Relaxed structures: CaAu4Al8Si

One point defect at a time was put into CaAu4Al8Si: Au-on-Al antisite (site 1 of 4); Au vacancy (site 1 of 4); Au vacancy (site 3 of 4). The perfect cell has 28 atoms. Its lattice was held, and the atoms relaxed.

CaAu4Al8Si (P4mm), relaxed in r2SCAN:
{"group": "P4mm", "cell": {"a": 4.232, "c": 14.486}, "sites": [["Al", "2c", 0, 0.5, 0.1867], ["Al", "2c", 0, 0.5, 0.3914], ["Al", "2c", 0, 0.5, 0.6015], ["Al", "2c", 0, 0.5, 0.8085], ["Au", "1a", 0, 0, 0.2868], ["Au", "1a", 0, 0, 0.704], ["Au", "1b", 0.5, 0.5, 0.4959], ["Au", "1b", 0.5, 0.5, 0.9119], ["Ca", "1a", 0, 0, 0.9988], ["Si", "1b", 0.5, 0.5, 0.0813]]}

CaAu4Al8Si (P4mm), relaxed in PBEsol:
{"group": "P4mm", "cell": {"a": 4.223, "c": 14.447}, "sites": [["Al", "2c", 0, 0.5, 0.1853], ["Al", "2c", 0, 0.5, 0.3911], ["Al", "2c", 0, 0.5, 0.6016], ["Al", "2c", 0, 0.5, 0.8095], ["Au", "1a", 0, 0, 0.2863], ["Au", "1a", 0, 0, 0.7044], ["Au", "1b", 0.5, 0.5, 0.4957], ["Au", "1b", 0.5, 0.5, 0.9123], ["Ca", "1a", 0, 0, 0.0009], ["Si", "1b", 0.5, 0.5, 0.0805]]}

CaAu4Al8Si (P4mm), relaxed in r2SCAN+rVV10:
{"group": "P4mm", "cell": {"a": 4.22, "c": 14.458}, "sites": [["Al", "2c", 0, 0.5, 0.1865], ["Al", "2c", 0, 0.5, 0.3915], ["Al", "2c", 0, 0.5, 0.6015], ["Al", "2c", 0, 0.5, 0.8086], ["Au", "1a", 0, 0, 0.496], ["Au", "1a", 0, 0, 0.912], ["Au", "1b", 0.5, 0.5, 0.2869], ["Au", "1b", 0.5, 0.5, 0.7041], ["Ca", "1b", 0.5, 0.5, 0.9988], ["Si", "1a", 0, 0, 0.0811]]}

A neutral Au-on-Al antisite (site 1 of 4) in CaAu4Al8Si (P4mm), 28-atom cell, relaxed in r2SCAN:
28
Lattice="-4.232 4.232 0 -4.232 -4.232 0 4.232 0 14.4858" pbc="T T T"
Si -2.116 -2.056 1.161
Si -2.116 2.056 1.161
Au -6.348 0 2.385
Al -4.232 -2.116 2.723
Al -2.116 0 2.682
Al -4.232 2.116 2.723
Au -4.164 0 4.243
Au -0.068 0 4.243
Al -6.348 0 5.642
Al -4.232 -2.116 5.713
Al -4.232 2.116 5.713
Al -2.116 0 5.752
Au -2.116 -2.125 7.206
Au -2.116 2.125 7.206
Al 0 -2.116 8.717
Al -2.116 0 8.722
Al 2.116 0 8.707
Al 0 2.116 8.717
Au -4.232 0 10.201
Au 0 0 10.201
Al 0 -2.116 11.71
Al -2.116 0 11.718
Al 2.116 0 11.696
Al 0 2.116 11.71
Au -2.116 -2.126 13.2
Au -2.116 2.126 13.2
Ca -4.22 0 14.466
Ca -0.012 0 14.466

A neutral Au-on-Al antisite (site 1 of 4) in CaAu4Al8Si (P4mm), 28-atom cell, relaxed in PBEsol:
28
Lattice="-4.2232 4.2232 0 -4.2232 -4.2232 0 4.2232 0 14.4467" pbc="T T T"
Si -2.112 -2.063 1.146
Si -2.112 2.063 1.146
Au -6.335 0 2.397
Al -4.223 -2.112 2.705
Al -2.112 0 2.661
Al -4.223 2.112 2.705
Au -4.155 0 4.22
Au -0.068 0 4.22
Al -6.335 0 5.607
Al -4.223 -2.112 5.694
Al -2.112 0 5.73
Al -4.223 2.112 5.694
Au -2.112 -2.125 7.183
Au -2.112 2.125 7.183
Al 0 -2.112 8.694
Al -2.112 0 8.697
Al 2.112 0 8.686
Al 0 2.112 8.694
Au -4.222 0 10.179
Au -0.001 0 10.179
Al 0 -2.112 11.691
Al -2.112 0 11.7
Al 2.112 0 11.678
Al 0 2.112 11.691
Au -2.112 -2.121 13.17
Au -2.112 2.121 13.17
Ca -4.214 0 14.44
Ca -0.009 0 14.44

A neutral Au-on-Al antisite (site 1 of 4) in CaAu4Al8Si (P4mm), 28-atom cell, relaxed in r2SCAN+rVV10:
28
Lattice="-4.2203 4.2203 0 -4.2203 -4.2203 0 4.2203 0 14.4579" pbc="T T T"
Si -2.11 -2.052 1.156
Si -2.11 2.052 1.156
Au -6.331 0 2.387
Al -4.22 -2.11 2.715
Al -2.11 0 2.675
Al -4.22 2.11 2.715
Au -4.154 0 4.232
Au -0.066 0 4.232
Al -6.331 0 5.63
Al -4.22 -2.11 5.702
Al -2.11 0 5.738
Al -4.22 2.11 5.702
Au -2.11 -2.119 7.192
Au -2.11 2.119 7.192
Al 0 -2.11 8.7
Al -2.11 0 8.705
Al 2.11 0 8.69
Al 0 2.11 8.7
Au -4.22 0 10.183
Au 0 0 10.183
Al 0 -2.11 11.69
Al -2.11 0 11.698
Al 2.11 0 11.677
Al 0 2.11 11.69
Au -2.11 -2.12 13.177
Au -2.11 2.12 13.177
Ca -4.207 0 14.438
Ca -0.013 0 14.438

A neutral Au vacancy (site 1 of 4) in CaAu4Al8Si (P4mm), 28-atom cell, relaxed in r2SCAN:
{"group": "I4mm", "cell": {"a": 5.985, "c": 28.972}, "sites": [["Al", "8c", 0.2367, 0.2367, 0.0963], ["Al", "8c", 0.2388, 0.2388, 0.1928], ["Al", "8c", 0.2486, 0.2486, 0.7993], ["Al", "8c", 0.2487, 0.2487, 0.4045], ["Au", "2a", 0, 0, 0.3505], ["Au", "2a", 0, 0, 0.6435], ["Au", "2a", 0, 0, 0.8519], ["Au", "4b", 0, 0.5, 0.2456], ["Au", "4b", 0, 0.5, 0.4573], ["Ca", "2a", 0, 0, 0.5034], ["Ca", "2a", 0, 0, 0.9996], ["Si", "4b", 0, 0.5, 0.0428]]}

A neutral Au vacancy (site 1 of 4) in CaAu4Al8Si (P4mm), 28-atom cell, relaxed in PBEsol:
{"group": "I4mm", "cell": {"a": 5.973, "c": 28.893}, "sites": [["Al", "8c", 0.2365, 0.2365, 0.0959], ["Al", "8c", 0.2381, 0.2381, 0.1924], ["Al", "8c", 0.2485, 0.2485, 0.7992], ["Al", "8c", 0.2486, 0.2486, 0.405], ["Au", "2a", 0, 0, 0.3506], ["Au", "2a", 0, 0, 0.6434], ["Au", "2a", 0, 0, 0.8522], ["Au", "4b", 0, 0.5, 0.2454], ["Au", "4b", 0, 0.5, 0.4576], ["Ca", "2a", 0, 0, 0.0004], ["Ca", "2a", 0, 0, 0.5043], ["Si", "4b", 0, 0.5, 0.0425]]}

A neutral Au vacancy (site 1 of 4) in CaAu4Al8Si (P4mm), 28-atom cell, relaxed in r2SCAN+rVV10:
{"group": "I4mm", "cell": {"a": 5.968, "c": 28.916}, "sites": [["Al", "8c", 0.2365, 0.2365, 0.0963], ["Al", "8c", 0.2387, 0.2387, 0.1928], ["Al", "8c", 0.2486, 0.2486, 0.7993], ["Al", "8c", 0.2487, 0.2487, 0.4045], ["Au", "2a", 0, 0, 0.3506], ["Au", "2a", 0, 0, 0.6435], ["Au", "2a", 0, 0, 0.852], ["Au", "4b", 0, 0.5, 0.2456], ["Au", "4b", 0, 0.5, 0.4573], ["Ca", "2a", 0, 0, 0.5032], ["Ca", "2a", 0, 0, 0.9995], ["Si", "4b", 0, 0.5, 0.0427]]}

A neutral Au vacancy (site 3 of 4) in CaAu4Al8Si (P4mm), 28-atom cell, relaxed in r2SCAN:
{"group": "I4mm", "cell": {"a": 5.985, "c": 28.972}, "sites": [["Al", "8c", 0.2403, 0.2403, 0.1988], ["Al", "8c", 0.2419, 0.2419, 0.2978], ["Al", "8c", 0.2467, 0.2467, 0.595], ["Al", "8c", 0.2473, 0.2473, 0.9029], ["Au", "2a", 0, 0, 0.4541], ["Au", "2a", 0, 0, 0.7474], ["Au", "2a", 0, 0, 0.9567], ["Au", "4b", 0, 0.5, 0.146], ["Au", "4b", 0, 0.5, 0.3495], ["Ca", "4b", 0, 0.5, 0.4986], ["Si", "2a", 0, 0, 0.0423], ["Si", "2a", 0, 0, 0.5405]]}

A neutral Au vacancy (site 3 of 4) in CaAu4Al8Si (P4mm), 28-atom cell, relaxed in PBEsol:
{"group": "I4mm", "cell": {"a": 5.973, "c": 28.893}, "sites": [["Al", "8c", 0.2384, 0.2384, 0.1991], ["Al", "8c", 0.2401, 0.2401, 0.2974], ["Al", "8c", 0.2471, 0.2471, 0.5945], ["Al", "8c", 0.2476, 0.2476, 0.9032], ["Au", "2a", 0, 0, 0.4544], ["Au", "2a", 0, 0, 0.7473], ["Au", "2a", 0, 0, 0.9568], ["Au", "4b", 0, 0.5, 0.1459], ["Au", "4b", 0, 0.5, 0.3495], ["Ca", "4b", 0, 0.5, 0.4996], ["Si", "2a", 0, 0, 0.0418], ["Si", "2a", 0, 0, 0.54]]}

A neutral Au vacancy (site 3 of 4) in CaAu4Al8Si (P4mm), 28-atom cell, relaxed in r2SCAN+rVV10:
{"group": "I4mm", "cell": {"a": 5.968, "c": 28.916}, "sites": [["Al", "8c", 0.2399, 0.2399, 0.1989], ["Al", "8c", 0.2414, 0.2414, 0.2977], ["Al", "8c", 0.2468, 0.2468, 0.595], ["Al", "8c", 0.2474, 0.2474, 0.9029], ["Au", "2a", 0, 0, 0.4542], ["Au", "2a", 0, 0, 0.7474], ["Au", "2a", 0, 0, 0.9567], ["Au", "4b", 0, 0.5, 0.146], ["Au", "4b", 0, 0.5, 0.3495], ["Ca", "4b", 0, 0.5, 0.4986], ["Si", "2a", 0, 0, 0.0422], ["Si", "2a", 0, 0, 0.5404]]}
